Relaxed structures from a DFT study of an O vacancy holding one H in amorphous In-Ga-Zn oxide (In:Ga:Zn = 1:3:2)

They can include metastable forms and reference structures, such as a clean host or a free molecule. Learned potentials proposed many of the starting structures, and made any amorphous part.

A periodic cell (Ga36HIn12O95Zn24, charge +1), relaxed in r2SCAN:
168
Lattice="12.8171 0 0 0 12.8171 0 0 0 12.8171" pbc="T T T"
O 0.103 0.456 0.028
Ga 3.329 10.278 0.12
O 3.277 12.174 0.342
O 12.395 10.785 0.368
O 4.918 9.42 0.556
Ga 0.015 5.136 0.657
Ga 2.89 5.086 0.737
O 11.695 6.581 0.654
O 6.362 7.053 0.737
Zn 4.487 7.529 0.845
O 6.342 12.125 0.776
Ga 9.803 0.633 0.905
O 12.602 3.267 0.967
In 0.271 8.921 1.1
Ga 4.33 2.733 1.243
Ga 9.377 9.05 1.216
O 2.289 9.742 1.533
O 8.351 1.387 1.629
Zn 7.788 3.39 1.632
O 4.334 4.535 1.72
O 9.011 7.285 1.677
Zn 6.244 10.203 1.658
Ga 12.553 12.142 1.667
O 1.433 5.436 1.76
Ga 6.722 0.688 1.996
O 11.044 9.104 2.018
Zn 2.745 0.15 2.122
O 8.143 10.13 2.055
O 6.062 2.467 2.219
O 10.828 12.668 2.227
Ga 7.306 7.024 2.317
O 3.815 6.996 2.537
O 0.795 0.639 2.58
O 3.53 1.794 2.633
Ga 0.136 2.379 2.585
In 10.953 6.947 2.603
O 0.46 7.811 2.845
O 8.861 4.311 2.955
O 11.708 5.059 2.96
O 6.528 5.505 3.051
O 4.985 10.531 3.105
Ga 3.156 10.208 3.175
O 0.074 11.012 3.207
O 11.207 2.244 3.294
Ga 2.216 7.431 3.335
Ga 4.625 5.512 3.415
Ga 10.503 3.902 3.637
O 6.134 0.364 3.705
Zn 0.68 5.14 3.683
O 7.232 8.214 3.761
O 2.711 11.889 3.76
O 1.009 3.252 3.908
Ga 8.249 9.755 3.933
Ga 10.819 0.54 3.991
Ga 5.653 2.223 4.132
In 11.506 9.674 4.063
Ga 7.633 4.732 4.318
O 2.669 8.921 4.333
O 10.48 7.782 4.4
O 4.479 3.8 4.453
O 2.264 5.952 4.451
Ga 5.617 11.572 4.477
Ga 0.921 12.185 4.478
In 2.796 2.504 4.559
O 9.724 10.579 4.672
O 7.187 3.012 4.884
O 9.341 0.675 5.034
O 7.207 10.842 5.017
O 4.898 6.388 5.105
O 12.111 0.056 5.179
O 10.124 4.074 5.431
Zn 6.48 7.466 5.395
O 1.779 0.933 5.47
O 4.639 1.476 5.687
O 12.786 5.761 5.748
O 7.677 5.861 5.726
Zn 11.566 7.339 5.885
O 12.427 9.117 5.891
Zn 1.615 9.205 5.902
In 8.866 2.409 6.063
O 1.365 11.137 6.127
O 4.787 11.345 6.085
Ga 1.747 6.016 6.222
In 8.655 11.856 6.175
In 3.097 12.417 6.37
In 4.686 4.937 6.495
Zn 12.786 1.141 6.728
O 2.594 4.438 6.831
In 11.653 4.472 6.916
O 2.155 7.631 6.999
O 6.584 8.509 7.031
O 7.562 1.02 7.067
Ga 5.813 1.809 7.078
Zn 8.913 5.579 7.093
Zn 5.743 10.21 7.322
Zn 12.41 10.518 7.288
O 11.356 2.409 7.367
O 5.841 3.607 7.502
O 10.649 6.498 7.456
O 10.172 11.204 7.712
O 8.944 3.562 7.815
O 7.431 11.221 8.005
O 1.385 1.782 8.056
O 4.662 6.377 8.214
O 12.611 12.439 8.246
Ga 1.75 3.566 8.297
Ga 3.343 7.775 8.403
O 0.235 4.607 8.463
O 4.039 9.506 8.548
O 2.995 12.262 8.452
In 6.554 7.278 8.627
O 5.525 1.132 8.742
Ga 10.197 2.597 8.828
O 7.931 5.757 8.832
Ga 10.963 7.817 8.836
O 12.254 9.116 8.754
Ga 8.867 10.367 8.828
Zn 7.108 3.951 8.921
Ga 1.385 0.191 9.117
Ga 10.961 12.269 9.086
In 7.507 0.547 9.238
O 9.212 8.594 9.171
O 9.77 0.845 9.293
Zn 4.004 0.753 9.668
O 2.842 3.792 9.771
O 2.635 6.862 9.838
Ga 3.329 10.749 9.808
Zn 4.013 5.377 9.986
Zn 9.484 5.57 10.004
O 7.659 2.55 10.172
O 10.407 3.826 10.227
O 11.227 6.581 10.192
H 8.904 11.181 10.204
Zn 12.389 4.763 10.289
Zn 0.219 9.847 10.398
O 1.538 11.339 10.353
O 11.479 11.228 10.51
O 2.325 1.105 10.64
O 6.38 7.667 10.629
O 5.678 4.696 10.721
O 4.516 11.943 10.7
O 0.212 2.864 10.967
Zn 8.337 8.462 11.039
O 6.969 0.087 11.211
Ga 2.062 2.912 11.193
O 3.477 9.528 11.257
Ga 1.752 7.04 11.43
Zn 5.451 9.137 11.45
Zn 6.219 2.933 11.488
Zn 9.071 2.978 11.534
O 8.84 6.601 11.543
O 0.752 5.448 11.745
O 0.696 8.511 11.842
In 6.913 5.883 11.947
O 7.263 9.88 11.857
Zn 10.709 7.158 11.99
Zn 1.661 12.561 11.963
Ga 10.862 10.813 12.143
Ga 7.735 11.576 12.154
Ga 5.174 12.792 12.174
O 10.018 9.126 12.263
Ga 12.206 2.084 12.382
O 10.375 1.877 12.493
O 3.239 6.555 12.492
O 5.076 1.784 12.558
O 7.673 3.92 12.61
O 9.459 11.894 12.734
O 2.826 3.347 12.801

A periodic cell (Ga36HIn12O95Zn24, charge +1), relaxed in HSE06:
168
Lattice="12.8171 0 0 0 12.8171 0 0 0 12.8171" pbc="T T T"
O 0.115 0.455 0.036
Ga 3.355 10.289 0.122
O 3.278 12.174 0.329
O 12.37 10.8 0.38
O 11.614 6.458 0.649
O 4.927 9.411 0.557
Ga 0.018 5.107 0.653
Ga 2.893 5.079 0.743
O 6.367 7.041 0.745
O 6.344 12.138 0.757
Ga 9.795 0.634 0.902
Zn 4.493 7.521 0.865
O 12.594 3.247 0.985
In 0.301 8.979 1.114
Ga 4.332 2.729 1.234
Ga 9.388 9.039 1.231
O 2.308 9.766 1.53
O 8.341 1.387 1.609
Zn 7.795 3.392 1.631
O 4.337 4.522 1.717
O 9.016 7.286 1.699
Zn 6.244 10.221 1.653
Ga 12.534 12.153 1.675
O 1.43 5.39 1.76
Ga 6.714 0.698 1.982
O 11.063 9.085 2.011
Zn 2.728 0.131 2.106
O 8.147 10.12 2.054
O 6.063 2.469 2.224
O 10.818 12.694 2.235
Ga 7.312 7.023 2.321
O 3.818 6.966 2.549
O 0.784 0.631 2.587
O 3.526 1.772 2.595
Ga 0.137 2.372 2.6
In 10.981 6.935 2.585
O 0.491 7.792 2.781
O 8.874 4.297 2.961
O 11.72 5.064 3.016
O 6.543 5.499 3.05
O 4.986 10.547 3.104
Ga 3.165 10.204 3.178
O 0.042 11.012 3.213
O 11.218 2.253 3.322
Ga 2.223 7.42 3.334
Ga 4.644 5.487 3.414
O 6.142 0.368 3.689
Ga 10.509 3.907 3.658
Zn 0.708 5.106 3.686
O 2.692 11.875 3.745
O 7.218 8.219 3.756
O 1.044 3.224 3.906
Ga 8.226 9.758 3.928
Ga 10.825 0.556 4.003
Ga 5.681 2.227 4.139
In 11.484 9.667 4.06
Ga 7.651 4.732 4.314
O 2.661 8.917 4.321
O 4.468 3.777 4.444
O 10.51 7.77 4.372
In 2.822 2.444 4.515
O 2.241 5.972 4.475
Ga 5.617 11.591 4.471
Ga 0.917 12.178 4.475
O 9.708 10.551 4.68
O 7.205 3.019 4.887
O 7.207 10.863 5.004
O 9.361 0.67 5.067
O 4.917 6.343 5.107
O 12.126 0.076 5.178
O 10.127 4.056 5.449
Zn 6.485 7.446 5.394
O 1.816 0.909 5.466
O 4.678 1.471 5.672
O 7.722 5.88 5.692
O 12.779 5.751 5.779
Zn 11.562 7.329 5.877
O 12.414 9.117 5.877
Zn 1.601 9.195 5.891
In 8.866 2.409 6.072
O 1.352 11.128 6.122
O 4.78 11.341 6.07
Ga 1.729 6.025 6.241
In 8.665 11.843 6.168
In 3.08 12.372 6.373
In 4.65 4.926 6.502
Zn 12.777 1.143 6.742
O 2.587 4.471 6.866
In 11.646 4.475 6.93
O 2.142 7.638 7.013
O 6.557 8.48 7.041
O 7.568 1.037 7.085
Ga 5.818 1.815 7.077
Zn 8.913 5.592 7.09
Zn 5.756 10.202 7.297
Zn 12.382 10.508 7.286
O 11.36 2.427 7.385
O 5.836 3.617 7.485
O 10.648 6.505 7.462
O 10.192 11.212 7.709
O 8.948 3.562 7.814
O 1.383 1.791 8.049
O 7.457 11.204 7.956
O 4.636 6.378 8.219
Ga 1.738 3.571 8.303
O 12.606 12.454 8.267
Ga 3.325 7.782 8.416
O 2.987 12.267 8.444
O 0.22 4.599 8.473
In 6.519 7.258 8.632
O 4.019 9.51 8.553
O 5.534 1.156 8.745
Ga 10.196 2.604 8.834
O 7.92 5.765 8.816
Ga 10.965 7.821 8.84
O 12.257 9.113 8.755
Ga 8.878 10.373 8.808
Zn 7.123 3.948 8.893
Ga 1.385 0.201 9.111
Ga 10.958 12.271 9.098
In 7.517 0.59 9.241
O 9.23 8.614 9.172
O 9.772 0.851 9.293
Zn 4.001 0.748 9.643
O 2.827 3.796 9.775
Ga 3.326 10.755 9.812
O 2.632 6.886 9.864
Zn 3.997 5.38 9.99
Zn 9.476 5.583 9.995
O 7.663 2.569 10.174
O 10.396 3.834 10.225
O 11.216 6.59 10.194
H 8.911 11.213 10.176
Zn 12.385 4.772 10.297
O 1.54 11.339 10.345
Zn 0.218 9.848 10.401
O 11.466 11.22 10.517
O 2.314 1.111 10.625
O 6.38 7.674 10.618
O 5.667 4.725 10.745
O 4.507 11.961 10.696
O 0.21 2.871 10.994
Zn 8.335 8.469 11.023
O 6.972 0.082 11.188
Ga 2.057 2.913 11.193
O 3.49 9.55 11.263
Zn 5.457 9.144 11.444
Zn 6.225 2.968 11.489
Zn 9.08 2.997 11.545
O 8.821 6.606 11.531
Ga 1.746 7.044 11.454
O 0.749 5.457 11.752
O 7.264 9.899 11.827
O 0.689 8.514 11.869
In 6.911 5.896 11.95
Zn 10.69 7.146 11.999
Zn 1.667 12.566 11.95
Ga 10.848 10.806 12.146
Ga 7.738 11.584 12.14
Ga 5.189 12.809 12.154
O 10.01 9.123 12.277
Ga 12.208 2.074 12.397
O 10.379 1.869 12.494
O 3.224 6.562 12.52
O 5.093 1.792 12.554
O 7.681 3.939 12.612
O 9.454 11.898 12.732
O 2.836 3.35 12.789

A periodic cell (Ga36HIn12O95Zn24, net moment 1 μB), relaxed in r2SCAN:
168
Lattice="12.8171 0 0 0 12.8171 0 0 0 12.8171" pbc="T T T"
Ga 3.194 10.07 0.003
O 12.788 0.444 0.054
O 2.959 11.917 0.234
O 4.914 9.443 0.399
O 12.339 10.778 0.372
O 6.349 12.156 0.436
Ga 2.91 5.111 0.708
Ga 0.051 5.179 0.709
O 11.719 6.631 0.668
O 6.408 7.058 0.757
Zn 4.547 7.564 0.849
Ga 9.652 0.653 0.938
O 12.78 3.292 1.074
In 0.21 8.9 1.116
O 4.489 0.932 1.227
Ga 9.359 9.028 1.207
O 8.071 1.363 1.454
O 2.301 9.509 1.516
Zn 6.232 10.316 1.457
Ga 4.125 2.797 1.598
Zn 7.704 3.376 1.643
O 9.013 7.264 1.705
Ga 12.482 12.153 1.676
Ga 6.34 0.773 1.834
O 1.487 5.52 1.785
O 4.254 4.634 1.86
O 11.007 9.103 2.041
O 8.091 10.1 1.99
Zn 2.805 0.335 2.225
O 10.72 12.641 2.214
O 5.961 2.641 2.38
Ga 7.303 7.02 2.358
O 0.736 0.598 2.631
In 10.942 6.956 2.633
O 3.918 7.134 2.587
Ga 0.337 2.411 2.728
O 2.823 2.238 2.794
O 11.712 5.071 2.916
O 0.424 7.795 2.886
O 8.853 4.243 2.965
O 4.998 10.561 2.961
O 6.519 5.534 3.143
Ga 3.172 10.197 3.083
O 11.271 2.235 3.221
Ga 2.227 7.457 3.249
O 0.062 10.995 3.192
Ga 4.577 5.587 3.514
O 6.016 0.399 3.638
Ga 10.54 3.866 3.588
Zn 0.668 5.179 3.707
O 2.737 11.883 3.68
O 7.266 8.2 3.806
Ga 8.201 9.79 3.874
Ga 10.89 0.56 3.954
In 11.513 9.667 4.083
Ga 5.71 2.219 4.275
O 0.765 3.316 4.282
Ga 7.651 4.694 4.34
O 2.665 8.942 4.281
O 2.369 5.925 4.363
Ga 5.574 11.58 4.387
Ga 0.974 12.185 4.446
O 10.534 7.758 4.456
O 4.529 3.783 4.598
O 9.703 10.54 4.646
In 2.692 2.736 4.861
O 7.198 10.927 4.915
O 9.4 0.694 4.976
O 7.25 2.995 5
O 12.157 0.042 5.165
O 4.896 6.373 5.229
O 10.21 4.088 5.401
Zn 6.519 7.424 5.42
O 1.845 0.931 5.495
O 4.736 1.417 5.801
O 0.105 5.816 5.751
O 7.668 5.781 5.796
Zn 11.678 7.357 5.909
O 12.498 9.141 5.887
Zn 1.695 9.233 5.888
O 4.761 11.238 5.993
In 9.018 2.403 6.082
O 1.445 11.16 6.118
In 8.7 11.867 6.096
Ga 1.916 6.022 6.154
In 3.184 12.448 6.418
In 4.856 4.844 6.57
Zn 0.045 1.122 6.714
O 2.653 4.365 6.787
In 11.787 4.456 6.84
O 2.258 7.626 6.96
O 7.772 0.993 7.098
Zn 8.998 5.573 7.1
O 6.625 8.456 7.051
Ga 5.967 1.663 7.152
Zn 5.808 10.186 7.237
O 11.413 2.409 7.33
Zn 12.471 10.539 7.273
O 10.738 6.461 7.445
O 10.318 11.208 7.649
O 5.861 3.447 7.67
O 9.035 3.56 7.844
O 7.559 11.104 7.833
O 1.455 1.789 8.052
O 4.702 6.317 8.239
O 12.714 12.447 8.245
Ga 1.799 3.561 8.331
Ga 3.397 7.746 8.409
O 0.265 4.568 8.487
O 4.1 9.471 8.531
O 3.123 12.287 8.51
O 5.718 0.671 8.644
In 6.585 7.233 8.653
O 12.315 9.08 8.725
Ga 8.993 10.318 8.694
Ga 10.318 2.617 8.848
O 7.995 5.73 8.845
Ga 11.042 7.772 8.828
Zn 7.249 3.886 8.944
Ga 1.498 0.204 9.123
O 9.305 8.572 9.143
Ga 11.065 12.249 9.069
In 7.707 0.446 9.264
O 9.932 0.858 9.316
Zn 4.276 0.644 9.839
O 2.862 3.759 9.82
O 2.625 6.802 9.798
Ga 3.352 10.697 9.801
Zn 4.029 5.346 10.01
Zn 9.543 5.557 10.03
H 8.98 11.272 10.004
O 7.732 2.423 10.21
O 11.284 6.563 10.211
O 10.452 3.812 10.281
Zn 12.492 4.754 10.346
O 1.545 11.265 10.278
Zn 0.23 9.795 10.385
O 11.505 11.191 10.509
O 6.394 7.692 10.635
O 2.283 0.999 10.704
O 5.738 4.731 10.68
O 4.654 11.647 10.828
Zn 8.348 8.494 10.99
O 0.273 2.888 11.104
Ga 2.154 2.801 11.247
O 3.344 9.315 11.15
Zn 5.44 9.294 11.285
Zn 6.154 2.944 11.413
Ga 1.827 7.093 11.426
O 4.997 1.486 11.46
O 8.866 6.627 11.535
O 7.275 10.022 11.542
Zn 9.074 2.982 11.585
O 0.817 5.497 11.805
In 6.93 5.911 11.945
O 0.695 8.509 11.861
Ga 7.637 11.747 11.885
Zn 1.403 12.428 11.912
Zn 10.733 7.182 11.988
Ga 10.803 10.864 12.136
O 9.986 9.15 12.261
Ga 4.621 12.75 12.409
Ga 12.204 2.144 12.521
O 3.313 6.57 12.48
O 7.592 3.903 12.598
O 9.377 11.99 12.609
O 10.355 1.998 12.675
O 3 3.356 12.806

A periodic cell (Ga36HIn12O95Zn24, net moment 1 μB), relaxed in HSE06:
168
Lattice="12.8171 0 0 0 12.8171 0 0 0 12.8171" pbc="T T T"
Ga 3.227 10.102 0.008
O 12.789 0.447 0.054
O 2.974 11.946 0.246
O 4.934 9.443 0.38
O 12.315 10.8 0.379
O 6.344 12.151 0.448
Ga 2.903 5.105 0.722
Ga 0.041 5.154 0.696
O 11.623 6.502 0.654
O 6.404 7.046 0.781
Ga 9.644 0.661 0.939
Zn 4.547 7.57 0.854
O 12.755 3.278 1.071
In 0.237 8.968 1.13
O 4.515 0.963 1.198
Ga 9.364 9.001 1.216
O 8.06 1.362 1.445
O 2.314 9.544 1.504
Zn 6.225 10.322 1.469
Ga 4.135 2.798 1.617
Zn 7.693 3.376 1.644
O 9.008 7.256 1.739
Ga 12.462 12.169 1.681
Ga 6.334 0.79 1.835
O 1.468 5.471 1.782
O 4.226 4.626 1.9
O 11.023 9.081 2.024
O 8.089 10.068 1.977
Zn 2.8 0.317 2.183
O 10.709 12.662 2.221
O 5.961 2.648 2.41
Ga 7.3 7.012 2.378
O 0.718 0.598 2.63
In 10.962 6.942 2.609
O 3.922 7.133 2.599
Ga 0.306 2.403 2.713
O 2.82 2.204 2.763
O 0.451 7.777 2.814
O 8.846 4.219 2.978
O 11.706 5.072 2.961
O 4.976 10.554 2.951
Ga 3.161 10.193 3.088
O 11.259 2.242 3.226
O 6.514 5.525 3.161
Ga 2.23 7.449 3.246
O 0.037 10.996 3.193
Ga 4.574 5.584 3.522
O 5.969 0.398 3.615
Ga 10.532 3.869 3.601
Zn 0.676 5.161 3.701
O 2.718 11.879 3.652
O 7.241 8.197 3.816
Ga 8.178 9.783 3.857
Ga 10.902 0.575 3.961
In 11.493 9.663 4.072
Ga 5.717 2.182 4.316
O 0.772 3.296 4.256
Ga 7.644 4.66 4.342
O 2.64 8.938 4.27
O 2.364 5.927 4.362
O 10.575 7.749 4.424
Ga 5.547 11.581 4.367
Ga 0.98 12.179 4.447
O 4.5 3.69 4.645
O 9.686 10.506 4.64
In 2.669 2.692 4.806
O 7.202 10.99 4.816
O 9.422 0.7 4.993
O 7.262 2.969 5.024
O 12.182 0.068 5.159
O 4.9 6.273 5.252
O 10.224 4.065 5.413
Zn 6.515 7.357 5.418
O 1.892 0.914 5.505
O 0.109 5.807 5.758
O 7.72 5.775 5.76
O 4.834 1.313 5.855
Zn 11.696 7.364 5.894
Zn 1.69 9.235 5.89
O 12.491 9.161 5.867
O 4.731 11.175 5.952
In 8.699 11.864 6.047
In 9.042 2.403 6.105
O 1.455 11.168 6.117
Ga 1.914 6.017 6.15
In 3.207 12.424 6.429
In 4.801 4.765 6.604
Zn 0.058 1.12 6.731
O 2.633 4.377 6.808
In 11.783 4.472 6.841
O 2.245 7.618 6.956
Zn 9.013 5.624 7.09
O 6.528 8.351 7.062
O 7.863 0.989 7.17
Ga 6.04 1.603 7.198
Zn 5.81 10.12 7.165
O 11.446 2.433 7.34
Zn 12.461 10.549 7.27
O 10.748 6.5 7.443
O 7.593 10.939 7.617
O 5.879 3.403 7.679
O 10.352 11.253 7.655
O 9.095 3.584 7.847
O 1.469 1.8 8.054
Ga 1.781 3.571 8.341
O 4.641 6.273 8.256
O 12.737 12.468 8.273
Ga 3.354 7.732 8.422
O 0.245 4.567 8.491
O 4.042 9.454 8.547
O 3.146 12.303 8.517
Ga 8.989 10.345 8.611
O 5.84 0.604 8.69
In 6.504 7.175 8.68
O 12.355 9.089 8.713
O 7.987 5.747 8.825
Ga 11.061 7.811 8.825
Ga 10.379 2.657 8.865
Zn 7.317 3.881 8.877
Ga 1.525 0.229 9.128
Ga 11.086 12.276 9.08
O 9.358 8.651 9.163
In 7.808 0.53 9.368
O 10.013 0.919 9.379
Zn 4.342 0.592 9.821
O 2.839 3.768 9.827
O 2.593 6.822 9.83
Ga 3.325 10.68 9.815
H 8.805 11.477 9.836
Zn 3.988 5.355 10.047
Zn 9.543 5.596 10.016
O 7.761 2.493 10.222
O 11.275 6.601 10.2
O 10.467 3.856 10.294
O 1.538 11.28 10.283
Zn 12.489 4.776 10.351
Zn 0.219 9.81 10.392
O 11.432 11.155 10.497
O 6.391 7.717 10.633
O 2.289 1.009 10.712
O 5.695 4.785 10.749
O 4.632 11.619 10.852
Zn 8.348 8.513 10.956
O 0.277 2.893 11.117
O 3.311 9.322 11.175
Ga 2.154 2.806 11.254
Zn 5.453 9.34 11.265
O 5.043 1.474 11.425
Zn 6.148 2.987 11.39
O 8.845 6.646 11.519
Ga 1.805 7.11 11.457
O 7.297 10.076 11.451
Zn 9.095 3.043 11.613
O 0.806 5.508 11.809
O 0.648 8.507 11.886
Ga 7.634 11.769 11.913
Zn 1.42 12.452 11.914
In 6.932 5.934 11.963
Zn 10.727 7.192 11.983
Ga 10.783 10.856 12.146
O 9.971 9.148 12.275
Ga 4.636 12.771 12.4
Ga 12.197 2.136 12.514
O 3.28 6.582 12.517
O 7.598 3.933 12.609
O 9.375 11.995 12.617
O 10.352 1.996 12.676
O 3.018 3.366 12.802

A periodic cell (Ga36HIn12O95Zn24, charge -1), relaxed in r2SCAN:
168
Lattice="12.8171 0 0 0 12.8171 0 0 0 12.8171" pbc="T T T"
O 12.795 0.46 0.067
O 2.951 11.934 0.224
O 4.905 9.461 0.403
O 12.346 10.793 0.374
O 6.346 12.193 0.416
Ga 2.909 5.121 0.701
Ga 0.055 5.169 0.702
O 11.687 6.58 0.659
O 6.395 7.08 0.77
Ga 9.633 0.627 0.922
Zn 4.537 7.593 0.851
O 12.781 3.288 1.079
In 0.22 8.936 1.132
O 4.466 0.946 1.228
Ga 9.361 9.054 1.188
Zn 6.283 10.366 1.37
O 8.079 1.37 1.48
O 2.312 9.518 1.51
Ga 4.108 2.797 1.591
Zn 7.702 3.374 1.647
O 9.007 7.285 1.692
Ga 12.471 12.159 1.679
Ga 6.338 0.77 1.815
O 1.486 5.509 1.785
O 4.253 4.632 1.852
O 11.01 9.097 2.035
O 8.108 10.109 2.007
Zn 2.793 0.326 2.199
O 10.715 12.644 2.22
O 5.951 2.64 2.376
Ga 7.304 7.037 2.359
O 0.738 0.581 2.639
In 10.931 6.95 2.614
O 3.919 7.128 2.586
Ga 0.379 2.406 2.728
O 2.763 2.256 2.762
O 11.711 5.076 2.936
O 0.433 7.791 2.872
O 5.03 10.554 2.931
O 8.868 4.244 2.957
O 6.532 5.536 3.143
Ga 3.207 10.193 3.071
O 11.298 2.23 3.227
O 0.062 10.98 3.187
Ga 2.231 7.457 3.251
Ga 4.588 5.577 3.502
O 6.013 0.396 3.621
Ga 10.551 3.85 3.589
Zn 0.666 5.175 3.709
O 2.75 11.877 3.659
O 7.277 8.2 3.815
Ga 8.202 9.801 3.88
Ga 10.892 0.562 3.958
In 11.505 9.664 4.084
Ga 5.722 2.207 4.273
O 0.767 3.314 4.297
Ga 7.669 4.682 4.335
O 2.674 8.947 4.273
O 2.362 5.927 4.364
O 10.547 7.745 4.447
Ga 5.581 11.574 4.364
Ga 0.986 12.173 4.437
O 4.528 3.769 4.588
O 9.705 10.529 4.671
In 2.697 2.729 4.852
O 7.204 10.943 4.915
O 9.409 0.681 4.993
O 7.266 2.982 4.988
O 12.169 0.034 5.158
O 4.892 6.356 5.218
O 10.207 4.063 5.398
Zn 6.519 7.4 5.404
O 1.864 0.924 5.484
O 4.762 1.408 5.8
O 0.106 5.802 5.757
O 7.68 5.771 5.787
Zn 11.689 7.346 5.9
O 12.502 9.136 5.887
Zn 1.701 9.239 5.884
O 4.764 11.224 5.971
In 9.016 2.38 6.108
O 1.457 11.161 6.103
In 8.695 11.87 6.139
Ga 1.912 6.016 6.154
In 3.201 12.444 6.414
In 4.849 4.841 6.574
Zn 0.041 1.106 6.711
O 2.655 4.363 6.787
In 11.777 4.437 6.838
O 2.256 7.624 6.953
O 6.577 8.415 7.029
Zn 9.003 5.584 7.099
O 7.788 0.975 7.158
Ga 5.997 1.648 7.16
Zn 5.839 10.177 7.198
O 11.416 2.393 7.336
Zn 12.426 10.534 7.272
O 10.752 6.438 7.432
O 5.883 3.451 7.643
O 10.343 11.201 7.65
O 9.07 3.573 7.841
O 7.59 10.994 7.799
O 1.458 1.78 8.04
O 4.692 6.313 8.247
O 12.708 12.439 8.235
Ga 1.794 3.552 8.327
Ga 3.394 7.748 8.406
O 0.262 4.559 8.484
O 4.084 9.47 8.52
O 3.114 12.277 8.5
O 5.681 0.716 8.658
In 6.584 7.24 8.66
O 12.29 9.074 8.736
Ga 9.021 10.261 8.683
O 7.987 5.73 8.84
Ga 11.035 7.745 8.821
Ga 10.323 2.6 8.866
Zn 7.283 3.887 8.891
Ga 1.488 0.187 9.11
O 9.281 8.477 9.089
Ga 11.054 12.254 9.084
O 9.948 0.866 9.363
In 7.6 0.476 9.514
Zn 4.238 0.664 9.841
O 2.852 3.76 9.818
O 2.6 6.815 9.795
Ga 3.352 10.691 9.796
Zn 3.996 5.367 10.029
Zn 9.53 5.559 10.04
H 9.161 10.98 10.07
O 7.715 2.535 10.224
O 11.29 6.546 10.21
O 10.454 3.82 10.287
Zn 12.482 4.754 10.345
O 1.55 11.26 10.274
Zn 0.222 9.8 10.386
O 11.578 11.25 10.538
O 6.403 7.739 10.629
O 2.266 1.001 10.691
O 5.671 4.787 10.759
O 4.641 11.648 10.827
Zn 8.352 8.541 10.991
O 0.262 2.893 11.111
O 3.338 9.314 11.15
Ga 2.143 2.802 11.245
Zn 5.473 9.345 11.304
Zn 6.122 2.994 11.416
Ga 1.816 7.109 11.43
O 4.973 1.516 11.461
O 8.861 6.649 11.528
Zn 9.067 3.013 11.605
O 7.303 10.031 11.699
Ga 7.63 11.834 11.713
O 0.824 5.498 11.802
O 0.672 8.511 11.869
Zn 1.383 12.425 11.902
In 6.929 5.944 11.956
Zn 10.74 7.194 11.979
Ga 10.803 10.884 12.125
O 10.025 9.146 12.25
Ga 4.635 12.764 12.404
Ga 12.187 2.147 12.527
O 3.298 6.594 12.489
O 7.586 3.936 12.618
O 9.379 11.968 12.619
O 10.341 2.004 12.685
O 2.989 3.368 12.799
Ga 3.195 10.09 12.809
